Relaxed crystal structures

MoSbOF9 (P21/c), relaxed in r2SCAN+rVV10:
{"group": "P2_1/c", "cell": {"a": 7.143, "b": 10.259, "c": 11.451, "beta": 126.07}, "sites": [["Mo", "4e", 0.0021, 0.1828, 0.1536], ["Sb", "4e", 0.4014, 0.0181, 0.6844], ["O", "4e", 0.2589, 0.7467, 0.4417], ["F", "4e", 0.0498, 0.5199, 0.3125], ["F", "4e", 0.0346, 0.1377, 0.0123], ["F", "4e", 0.1308, 0.2531, 0.3311], ["F", "4e", 0.1662, 0.1502, 0.6461], ["F", "4e", 0.1869, 0.6109, 0.145], ["F", "4e", 0.2806, 0.0227, 0.489], ["F", "4e", 0.3763, 0.1128, 0.2815], ["F", "4e", 0.3963, 0.6541, 0.7766], ["F", "4e", 0.4835, 0.5154, 0.6207]]}

CoMo3Sb4O4F36 (P1), relaxed in r2SCAN+rVV10:
{"group": "P1", "cell": {"a": 7.122, "b": 9.33, "c": 10.105, "alpha": 87.3, "beta": 90.08, "gamma": 86.57}, "sites": [["Co", "1a", 0.1017, 0.8381, 0.8194], ["Mo", "1a", 0.8612, 0.1499, 0.1784], ["Mo", "1a", 0.3385, 0.6628, 0.3133], ["Mo", "1a", 0.6623, 0.3396, 0.6888], ["Sb", "1a", 0.2899, 0.3097, 0.9935], ["Sb", "1a", 0.7084, 0.696, 0.0054], ["Sb", "1a", 0.2259, 0.1783, 0.4751], ["Sb", "1a", 0.7678, 0.8249, 0.533], ["O", "1a", 0.1739, 0.5881, 0.231], ["O", "1a", 0.8279, 0.4144, 0.7699], ["O", "1a", 0.2631, 0.9475, 0.7767], ["O", "1a", 0.7026, 0.0376, 0.2258], ["F", "1a", 0.2434, 0.6692, 0.4779], ["F", "1a", 0.7565, 0.3294, 0.5239], ["F", "1a", 0.2037, 0.7917, 0.9691], ["F", "1a", 0.7803, 0.2088, 0.0142], ["F", "1a", 0.9522, 0.9696, 0.8821], ["F", "1a", 0.0527, 0.0266, 0.1284], ["F", "1a", 0.5085, 0.5123, 0.3517], ["F", "1a", 0.4948, 0.4909, 0.647], ["F", "1a", 0.2043, 0.6946, 0.7417], ["F", "1a", 0.7882, 0.3107, 0.2635], ["F", "1a", 0.2991, 0.851, 0.2606], ["F", "1a", 0.7005, 0.1517, 0.744], ["F", "1a", 0.479, 0.3273, 0.8488], ["F", "1a", 0.5201, 0.679, 0.1502], ["F", "1a", 0.0236, 0.1231, 0.3546], ["F", "1a", 0.9689, 0.8825, 0.6544], ["F", "1a", 0.9428, 0.8355, 0.3954], ["F", "1a", 0.0551, 0.167, 0.6151], ["F", "1a", 0.5456, 0.6125, 0.8911], ["F", "1a", 0.456, 0.3927, 0.1065], ["F", "1a", 0.1857, 0.4904, 0.9394], ["F", "1a", 0.8132, 0.5141, 0.0566], ["F", "1a", 0.2923, 0.9825, 0.5081], ["F", "1a", 0.7039, 0.0209, 0.5024], ["F", "1a", 0.8965, 0.7099, 0.8628], ["F", "1a", 0.1026, 0.2949, 0.132], ["F", "1a", 0.5814, 0.772, 0.4088], ["F", "1a", 0.4162, 0.2302, 0.597], ["F", "1a", 0.3895, 0.186, 0.3316], ["F", "1a", 0.5996, 0.8179, 0.6742], ["F", "1a", 0.1366, 0.2231, 0.8741], ["F", "1a", 0.8662, 0.7779, 0.1243], ["F", "1a", 0.1492, 0.3718, 0.4409], ["F", "1a", 0.845, 0.6318, 0.5685], ["F", "1a", 0.404, 0.1292, 1.0402], ["F", "1a", 0.5969, 0.8772, -0.0411]]}

MnMo3Sb4O4F36 (P1), relaxed in r2SCAN+rVV10:
{"group": "P1", "cell": {"a": 7.12, "b": 9.338, "c": 10.104, "alpha": 87.54, "beta": 90.21, "gamma": 86.5}, "sites": [["Mn", "1a", 0.1302, 0.8559, 0.8125], ["Mo", "1a", 0.8577, 0.1497, 0.1783], ["Mo", "1a", 0.3422, 0.6641, 0.3107], ["Mo", "1a", 0.66, 0.3415, 0.6899], ["Sb", "1a", 0.285, 0.3099, 0.9929], ["Sb", "1a", 0.7089, 0.6939, 0.0017], ["Sb", "1a", 0.226, 0.1803, 0.4728], ["Sb", "1a", 0.7729, 0.825, 0.5318], ["O", "1a", 0.1743, 0.5898, 0.2311], ["O", "1a", 0.8235, 0.4168, 0.7729], ["O", "1a", 0.2801, 0.9573, 0.7697], ["O", "1a", 0.7002, 0.0373, 0.2264], ["F", "1a", 0.251, 0.6734, 0.4767], ["F", "1a", 0.7579, 0.3315, 0.5262], ["F", "1a", 0.2081, 0.797, 0.9652], ["F", "1a", 0.7758, 0.2067, 0.0139], ["F", "1a", 0.9587, 0.9652, 0.8803], ["F", "1a", 0.0498, 0.0264, 0.1289], ["F", "1a", 0.5094, 0.5123, 0.3516], ["F", "1a", 0.4925, 0.4924, 0.647], ["F", "1a", 0.1994, 0.6971, 0.7469], ["F", "1a", 0.7848, 0.3102, 0.2639], ["F", "1a", 0.3019, 0.8527, 0.2598], ["F", "1a", 0.7007, 0.1537, 0.7443], ["F", "1a", 0.4723, 0.3266, 0.8468], ["F", "1a", 0.5208, 0.6781, 0.1501], ["F", "1a", 0.0221, 0.1245, 0.3543], ["F", "1a", 0.9751, 0.8836, 0.6547], ["F", "1a", 0.9487, 0.8373, 0.3954], ["F", "1a", 0.0578, 0.1678, 0.6142], ["F", "1a", 0.5372, 0.6099, 0.8934], ["F", "1a", 0.4531, 0.3905, 0.1063], ["F", "1a", 0.181, 0.4906, 0.9404], ["F", "1a", 0.8089, 0.5119, 0.0574], ["F", "1a", 0.2941, 0.9847, 0.5052], ["F", "1a", 0.7084, 0.021, 0.5036], ["F", "1a", 0.8878, 0.7083, 0.8613], ["F", "1a", 0.0989, 0.2945, 0.1318], ["F", "1a", 0.5879, 0.7726, 0.4065], ["F", "1a", 0.418, 0.2311, 0.5942], ["F", "1a", 0.3879, 0.1877, 0.3287], ["F", "1a", 0.6034, 0.8175, 0.672], ["F", "1a", 0.1293, 0.2239, 0.8738], ["F", "1a", 0.864, 0.7773, 0.1224], ["F", "1a", 0.1484, 0.3734, 0.4405], ["F", "1a", 0.8519, 0.6327, 0.5673], ["F", "1a", 0.3983, 0.1285, 1.0366], ["F", "1a", 0.5909, 0.8748, -0.0412]]}

MoSbOF9 (P-1), no spin, relaxed in r2SCAN+rVV10:
{"group": "P-1", "cell": {"a": 7.149, "b": 9.314, "c": 10.199, "alpha": 91.98, "beta": 90.06, "gamma": 92.72}, "sites": [["Mo", "2i", 0.1443, 0.149, 0.3213], ["Mo", "2i", 0.3436, 0.3408, 0.8127], ["Sb", "2i", 0.224, 0.8211, 0.9717], ["Sb", "2i", 0.2842, 0.6887, 0.49], ["O", "2i", 0.1797, 0.4199, 0.7328], ["O", "2i", 0.3033, 0.0377, 0.2715], ["F", "2i", 0.0212, 0.8731, 0.8498], ["F", "2i", 0.0426, 0.9767, 0.6274], ["F", "2i", 0.0527, 0.8381, 0.1091], ["F", "2i", 0.0987, 0.7074, 0.6277], ["F", "2i", 0.1227, 0.7627, 0.3682], ["F", "2i", 0.1482, 0.6272, 0.9457], ["F", "2i", 0.1908, 0.5027, 0.4484], ["F", "2i", 0.2126, 0.3121, 0.238], ["F", "2i", 0.2272, 0.2029, 0.4837], ["F", "2i", 0.2464, 0.3266, 0.9749], ["F", "2i", 0.2899, 0.017, 0.9938], ["F", "2i", 0.3059, 0.1548, 0.7553], ["F", "2i", 0.3859, 0.8063, 0.8291], ["F", "2i", 0.3864, 0.8741, 0.5259], ["F", "2i", 0.4144, 0.7719, 0.0943], ["F", "2i", 0.4565, 0.6162, 0.6054], ["F", "2i", 0.4715, 0.6687, 0.3461], ["F", "2i", 0.491, 0.5094, 0.1447]]}

MnMo3Sb4O4F36 (P1), relaxed in r2SCAN+U+rVV10:
{"group": "P1", "cell": {"a": 7.125, "b": 9.334, "c": 10.1, "alpha": 87.42, "beta": 90.1, "gamma": 86.45}, "sites": [["Mn", "1a", 0.1266, 0.8515, 0.8132], ["Mo", "1a", 0.8607, 0.1494, 0.1792], ["Mo", "1a", 0.3429, 0.6643, 0.3106], ["Mo", "1a", 0.6631, 0.3407, 0.6902], ["Sb", "1a", 0.2888, 0.3088, 0.9941], ["Sb", "1a", 0.7102, 0.6947, 0.0015], ["Sb", "1a", 0.2276, 0.1799, 0.4742], ["Sb", "1a", 0.7741, 0.8244, 0.5311], ["O", "1a", 0.1751, 0.5909, 0.2304], ["O", "1a", 0.8272, 0.4154, 0.7728], ["O", "1a", 0.2802, 0.9556, 0.7679], ["O", "1a", 0.7026, 0.0373, 0.2269], ["F", "1a", 0.2516, 0.6729, 0.4768], ["F", "1a", 0.7596, 0.3302, 0.5259], ["F", "1a", 0.2123, 0.7967, 0.9657], ["F", "1a", 0.7802, 0.2075, 0.0146], ["F", "1a", 0.958, 0.9641, 0.8813], ["F", "1a", 0.0532, 0.0264, 0.1297], ["F", "1a", 0.5101, 0.5123, 0.3513], ["F", "1a", 0.4957, 0.4918, 0.6468], ["F", "1a", 0.199, 0.6933, 0.7469], ["F", "1a", 0.7882, 0.3106, 0.2642], ["F", "1a", 0.3041, 0.8536, 0.261], ["F", "1a", 0.7022, 0.1523, 0.7439], ["F", "1a", 0.4758, 0.326, 0.8476], ["F", "1a", 0.5216, 0.679, 0.1493], ["F", "1a", 0.0241, 0.1238, 0.3558], ["F", "1a", 0.9755, 0.8833, 0.6527], ["F", "1a", 0.949, 0.8366, 0.3938], ["F", "1a", 0.0594, 0.1682, 0.616], ["F", "1a", 0.5418, 0.6092, 0.8923], ["F", "1a", 0.4559, 0.3909, 0.1068], ["F", "1a", 0.1834, 0.4889, 0.9405], ["F", "1a", 0.812, 0.5133, 0.0578], ["F", "1a", 0.2947, 0.984, 0.5086], ["F", "1a", 0.7082, 0.0203, 0.5024], ["F", "1a", 0.8919, 0.7088, 0.8613], ["F", "1a", 0.1027, 0.2939, 0.1332], ["F", "1a", 0.589, 0.7717, 0.4064], ["F", "1a", 0.4192, 0.2311, 0.5952], ["F", "1a", 0.3897, 0.1856, 0.3301], ["F", "1a", 0.605, 0.8164, 0.6718], ["F", "1a", 0.1344, 0.2212, 0.8755], ["F", "1a", 0.8639, 0.7793, 0.1217], ["F", "1a", 0.1503, 0.373, 0.4405], ["F", "1a", 0.8531, 0.6319, 0.5667], ["F", "1a", 0.4037, 0.128, 1.0388], ["F", "1a", 0.5923, 0.8751, -0.0438]]}

CoMo3Sb4O4F36 (P1), relaxed in r2SCAN+U+rVV10:
{"group": "P1", "cell": {"a": 7.13, "b": 9.322, "c": 10.099, "alpha": 87.18, "beta": 90.01, "gamma": 86.54}, "sites": [["Co", "1a", 0.0984, 0.8387, 0.8176], ["Mo", "1a", 0.8624, 0.1497, 0.1783], ["Mo", "1a", 0.3377, 0.6631, 0.3122], ["Mo", "1a", 0.6633, 0.3405, 0.6886], ["Sb", "1a", 0.2913, 0.3098, 0.9936], ["Sb", "1a", 0.7094, 0.6971, 0.0053], ["Sb", "1a", 0.226, 0.1788, 0.4751], ["Sb", "1a", 0.7665, 0.8256, 0.5328], ["O", "1a", 0.1742, 0.5893, 0.2285], ["O", "1a", 0.8293, 0.4138, 0.7703], ["O", "1a", 0.2631, 0.9513, 0.7752], ["O", "1a", 0.7037, 0.0372, 0.2253], ["F", "1a", 0.2412, 0.6684, 0.4767], ["F", "1a", 0.7572, 0.3304, 0.5234], ["F", "1a", 0.2063, 0.7954, 0.9663], ["F", "1a", 0.7824, 0.21, 0.014], ["F", "1a", 0.9493, 0.9701, 0.8812], ["F", "1a", 0.0545, 0.0271, 0.1281], ["F", "1a", 0.5074, 0.5123, 0.3513], ["F", "1a", 0.4966, 0.4924, 0.6466], ["F", "1a", 0.2034, 0.6963, 0.7396], ["F", "1a", 0.7899, 0.3107, 0.2634], ["F", "1a", 0.2993, 0.8524, 0.2617], ["F", "1a", 0.6992, 0.1517, 0.7423], ["F", "1a", 0.4799, 0.3277, 0.8484], ["F", "1a", 0.5209, 0.6808, 0.1502], ["F", "1a", 0.0243, 0.1221, 0.3553], ["F", "1a", 0.9676, 0.8847, 0.6525], ["F", "1a", 0.9405, 0.8352, 0.3944], ["F", "1a", 0.0558, 0.1689, 0.6158], ["F", "1a", 0.5484, 0.6126, 0.8909], ["F", "1a", 0.4565, 0.394, 0.1061], ["F", "1a", 0.1859, 0.4898, 0.9382], ["F", "1a", 0.8144, 0.5154, 0.0576], ["F", "1a", 0.2918, 0.983, 0.5119], ["F", "1a", 0.7018, 0.0216, 0.5006], ["F", "1a", 0.8987, 0.71, 0.8626], ["F", "1a", 0.1042, 0.295, 0.1323], ["F", "1a", 0.5797, 0.7714, 0.4099], ["F", "1a", 0.4158, 0.2326, 0.5958], ["F", "1a", 0.3895, 0.1837, 0.3314], ["F", "1a", 0.5992, 0.8197, 0.6748], ["F", "1a", 0.1396, 0.2212, 0.8747], ["F", "1a", 0.8666, 0.7797, 0.1236], ["F", "1a", 0.1489, 0.3719, 0.4383], ["F", "1a", 0.844, 0.6326, 0.5697], ["F", "1a", 0.4069, 0.1299, 1.0411], ["F", "1a", 0.5975, 0.878, -0.0425]]}

Mo3ReSb4O4F36 (P1), relaxed in r2SCAN+rVV10:
{"group": "P1", "cell": {"a": 7.158, "b": 9.314, "c": 10.185, "alpha": 91.86, "beta": 89.67, "gamma": 86.95}, "sites": [["Re", "1a", 0.1515, 0.8372, 0.8054], ["Mo", "1a", 0.8452, 0.1566, 0.1875], ["Mo", "1a", 0.3567, 0.646, 0.318], ["Mo", "1a", 0.6429, 0.3469, 0.6779], ["Sb", "1a", 0.2784, 0.3165, 0.9725], ["Sb", "1a", 0.7245, 0.6778, 0.0233], ["Sb", "1a", 0.2138, 0.1861, 0.4917], ["Sb", "1a", 0.7824, 0.8072, 0.5066], ["O", "1a", 0.1972, 0.5354, 0.2706], ["O", "1a", 0.8023, 0.4575, 0.726], ["O", "1a", 0.321, 0.9158, 0.731], ["O", "1a", 0.6786, 0.0801, 0.2671], ["F", "1a", 0.2756, 0.7009, 0.4814], ["F", "1a", 0.7259, 0.2907, 0.5154], ["F", "1a", 0.2433, 0.8173, 0.9714], ["F", "1a", 0.7522, 0.1713, 0.0245], ["F", "1a", 0.9939, 0.9877, 0.8704], ["F", "1a", 0.0096, 0.0047, 0.1501], ["F", "1a", 0.5444, 0.5209, 0.3701], ["F", "1a", 0.4573, 0.4727, 0.6239], ["F", "1a", 0.2003, 0.6444, 0.764], ["F", "1a", 0.8096, 0.3435, 0.2437], ["F", "1a", 0.288, 0.8098, 0.2357], ["F", "1a", 0.7107, 0.1836, 0.7619], ["F", "1a", 0.4778, 0.3725, 0.8486], ["F", "1a", 0.5239, 0.6249, 0.1479], ["F", "1a", 0.0258, 0.1659, 0.3498], ["F", "1a", 0.9709, 0.8265, 0.655], ["F", "1a", 0.9594, 0.8802, 0.3953], ["F", "1a", 0.0449, 0.1101, 0.6082], ["F", "1a", 0.5528, 0.6591, 0.8875], ["F", "1a", 0.4514, 0.3338, 0.1085], ["F", "1a", 0.2083, 0.5112, 0.9985], ["F", "1a", 0.793, 0.4819, 0.0032], ["F", "1a", 0.3104, 1.0006, 0.4485], ["F", "1a", 0.6917, -0.0068, 0.5515], ["F", "1a", 0.9106, 0.726, 0.8951], ["F", "1a", 0.0919, 0.2637, 0.097], ["F", "1a", 0.6005, 0.7908, 0.3686], ["F", "1a", 0.3997, 0.2037, 0.6283], ["F", "1a", 0.373, 0.2624, 0.3693], ["F", "1a", 0.623, 0.7333, 0.6297], ["F", "1a", 0.1147, 0.3023, 0.8315], ["F", "1a", 0.8886, 0.6943, 0.1639], ["F", "1a", 0.1086, 0.3703, 0.53], ["F", "1a", 0.8885, 0.6225, 0.4724], ["F", "1a", 0.3602, 0.1242, 0.9433], ["F", "1a", 0.6471, 0.8714, 0.0496]]}

VMo3Sb4O4F36 (P1), relaxed in r2SCAN+rVV10:
{"group": "P1", "cell": {"a": 7.115, "b": 9.324, "c": 10.162, "alpha": 87.5, "beta": 89.9, "gamma": 87.04}, "sites": [["V", "1a", 0.1274, 0.8415, 0.8281], ["Mo", "1a", 0.8585, 0.1482, 0.1788], ["Mo", "1a", 0.3408, 0.6606, 0.3148], ["Mo", "1a", 0.6613, 0.338, 0.6866], ["Sb", "1a", 0.29, 0.3104, 0.9914], ["Sb", "1a", 0.7157, 0.6912, 0.0097], ["Sb", "1a", 0.2246, 0.177, 0.4739], ["Sb", "1a", 0.7671, 0.8237, 0.5339], ["O", "1a", 0.1799, 0.5816, 0.2321], ["O", "1a", 0.8284, 0.4143, 0.7654], ["O", "1a", 0.2845, 0.9665, 0.7752], ["O", "1a", 0.6992, 0.0357, 0.2268], ["F", "1a", 0.2404, 0.668, 0.477], ["F", "1a", 0.7531, 0.3269, 0.522], ["F", "1a", 0.2143, 0.789, 0.9791], ["F", "1a", 0.7779, 0.2046, 0.0152], ["F", "1a", 0.9724, 0.9793, 0.8731], ["F", "1a", 0.0487, 0.0248, 0.1272], ["F", "1a", 0.5116, 0.5123, 0.3544], ["F", "1a", 0.4923, 0.4878, 0.6479], ["F", "1a", 0.23, 0.709, 0.7368], ["F", "1a", 0.786, 0.3102, 0.2618], ["F", "1a", 0.2997, 0.8467, 0.2572], ["F", "1a", 0.6983, 0.1511, 0.7432], ["F", "1a", 0.4825, 0.3275, 0.8498], ["F", "1a", 0.5272, 0.6753, 0.1529], ["F", "1a", 0.0226, 0.1249, 0.3508], ["F", "1a", 0.9646, 0.87, 0.6572], ["F", "1a", 0.9412, 0.8346, 0.3958], ["F", "1a", 0.0497, 0.1618, 0.6108], ["F", "1a", 0.5487, 0.6143, 0.8938], ["F", "1a", 0.4563, 0.3913, 0.1057], ["F", "1a", 0.1909, 0.4925, 0.9384], ["F", "1a", 0.8153, 0.5071, 0.0544], ["F", "1a", 0.2894, 0.981, 0.4984], ["F", "1a", 0.705, 0.0199, 0.5043], ["F", "1a", 0.9048, 0.71, 0.8695], ["F", "1a", 0.1004, 0.2946, 0.1276], ["F", "1a", 0.578, 0.7744, 0.4089], ["F", "1a", 0.4135, 0.227, 0.5974], ["F", "1a", 0.3889, 0.1911, 0.3314], ["F", "1a", 0.5942, 0.8157, 0.6727], ["F", "1a", 0.137, 0.2275, 0.8693], ["F", "1a", 0.8773, 0.7685, 0.129], ["F", "1a", 0.1482, 0.3709, 0.4446], ["F", "1a", 0.8345, 0.6281, 0.5635], ["F", "1a", 0.3979, 0.1283, 1.0366], ["F", "1a", 0.6149, 0.8759, -0.0339]]}

TiMo3Sb4O4F36 (P1), relaxed in r2SCAN+rVV10:
{"group": "P1", "cell": {"a": 7.21, "b": 9.327, "c": 10.125, "alpha": 86.88, "beta": 90.07, "gamma": 85.83}, "sites": [["Ti", "1a", 0.1126, 0.8201, 0.8332], ["Mo", "1a", 0.8647, 0.1505, 0.177], ["Mo", "1a", 0.3313, 0.6628, 0.3173], ["Mo", "1a", 0.6549, 0.336, 0.6851], ["Sb", "1a", 0.2909, 0.3137, 0.9916], ["Sb", "1a", 0.7034, 0.693, 0.0128], ["Sb", "1a", 0.2206, 0.1745, 0.4752], ["Sb", "1a", 0.7614, 0.8181, 0.5313], ["O", "1a", 0.178, 0.5889, 0.2273], ["O", "1a", 0.8216, 0.4077, 0.7639], ["O", "1a", 0.3221, 0.9741, 0.7903], ["O", "1a", 0.7055, 0.0409, 0.2228], ["F", "1a", 0.2256, 0.6618, 0.4775], ["F", "1a", 0.7443, 0.3219, 0.5201], ["F", "1a", 0.2202, 0.7854, 0.9871], ["F", "1a", 0.7829, 0.2144, 0.014], ["F", "1a", 0.9907, 0.9887, 0.8571], ["F", "1a", 0.0514, 0.0258, 0.1231], ["F", "1a", 0.5028, 0.5123, 0.354], ["F", "1a", 0.49, 0.4898, 0.6448], ["F", "1a", 0.2576, 0.7201, 0.7275], ["F", "1a", 0.7966, 0.3104, 0.2645], ["F", "1a", 0.2896, 0.8516, 0.265], ["F", "1a", 0.6866, 0.1481, 0.743], ["F", "1a", 0.4799, 0.3316, 0.8498], ["F", "1a", 0.5212, 0.6838, 0.1562], ["F", "1a", 0.027, 0.1146, 0.352], ["F", "1a", 0.9629, 0.8574, 0.648], ["F", "1a", 0.9237, 0.825, 0.3869], ["F", "1a", 0.0469, 0.1668, 0.6119], ["F", "1a", 0.5501, 0.608, 0.8969], ["F", "1a", 0.4544, 0.3906, 0.1076], ["F", "1a", 0.1896, 0.4984, 0.9406], ["F", "1a", 0.8133, 0.5127, 0.0661], ["F", "1a", 0.2887, 0.9798, 0.5188], ["F", "1a", 0.6989, 0.0155, 0.5002], ["F", "1a", 0.8982, 0.7052, 0.8723], ["F", "1a", 0.1048, 0.2948, 0.1281], ["F", "1a", 0.5632, 0.7719, 0.4143], ["F", "1a", 0.4043, 0.2332, 0.5959], ["F", "1a", 0.3857, 0.1761, 0.3339], ["F", "1a", 0.6023, 0.8141, 0.6769], ["F", "1a", 0.1406, 0.2373, 0.8672], ["F", "1a", 0.8643, 0.7796, 0.1227], ["F", "1a", 0.1413, 0.3668, 0.4324], ["F", "1a", 0.8257, 0.6203, 0.5595], ["F", "1a", 0.4008, 0.1294, 1.0342], ["F", "1a", 0.6009, 0.8753, -0.045]]}

WMo3Sb4O4F36 (P1), relaxed in r2SCAN+rVV10:
{"group": "P1", "cell": {"a": 7.153, "b": 9.318, "c": 10.206, "alpha": 88.03, "beta": 90, "gamma": 87.4}, "sites": [["W", "1a", 0.1432, 0.8551, 0.8187], ["Mo", "1a", 0.8553, 0.153, 0.1787], ["Mo", "1a", 0.3429, 0.6611, 0.3117], ["Mo", "1a", 0.6562, 0.3436, 0.6867], ["Sb", "1a", 0.2841, 0.3147, 0.9893], ["Sb", "1a", 0.7162, 0.6918, 0.01], ["Sb", "1a", 0.2237, 0.1824, 0.4719], ["Sb", "1a", 0.7752, 0.8234, 0.5269], ["O", "1a", 0.1789, 0.5813, 0.2327], ["O", "1a", 0.82, 0.4238, 0.7657], ["O", "1a", 0.3058, 0.9677, 0.7694], ["O", "1a", 0.6959, 0.0423, 0.2295], ["F", "1a", 0.2464, 0.6768, 0.4738], ["F", "1a", 0.7532, 0.3286, 0.5246], ["F", "1a", 0.2276, 0.8014, 0.9815], ["F", "1a", 0.7726, 0.2057, 0.0163], ["F", "1a", 0.9578, 0.9815, 0.8739], ["F", "1a", 0.0415, 0.0266, 0.1286], ["F", "1a", 0.5086, 0.5123, 0.355], ["F", "1a", 0.4912, 0.4929, 0.6431], ["F", "1a", 0.2153, 0.6899, 0.7378], ["F", "1a", 0.7876, 0.3168, 0.2609], ["F", "1a", 0.3058, 0.8467, 0.2536], ["F", "1a", 0.6942, 0.1581, 0.745], ["F", "1a", 0.4717, 0.3353, 0.8456], ["F", "1a", 0.5284, 0.6701, 0.1531], ["F", "1a", 0.0201, 0.1323, 0.3498], ["F", "1a", 0.9796, 0.8752, 0.6513], ["F", "1a", 0.9485, 0.8432, 0.3912], ["F", "1a", 0.0518, 0.1637, 0.6087], ["F", "1a", 0.5453, 0.6201, 0.8935], ["F", "1a", 0.4571, 0.3861, 0.1048], ["F", "1a", 0.1926, 0.5015, 0.9495], ["F", "1a", 0.81, 0.5058, 0.0497], ["F", "1a", 0.2887, 0.9863, 0.4908], ["F", "1a", 0.7106, 0.0193, 0.5078], ["F", "1a", 0.9029, 0.7118, 0.8722], ["F", "1a", 0.0985, 0.2959, 0.1269], ["F", "1a", 0.5859, 0.7751, 0.404], ["F", "1a", 0.4146, 0.2301, 0.5943], ["F", "1a", 0.3849, 0.1991, 0.3292], ["F", "1a", 0.6162, 0.8064, 0.6704], ["F", "1a", 0.1217, 0.2431, 0.867], ["F", "1a", 0.8777, 0.7644, 0.1326], ["F", "1a", 0.1486, 0.3765, 0.448], ["F", "1a", 0.8539, 0.6303, 0.5518], ["F", "1a", 0.3846, 0.1291, 1.0247], ["F", "1a", 0.6156, 0.8774, -0.0246]]}
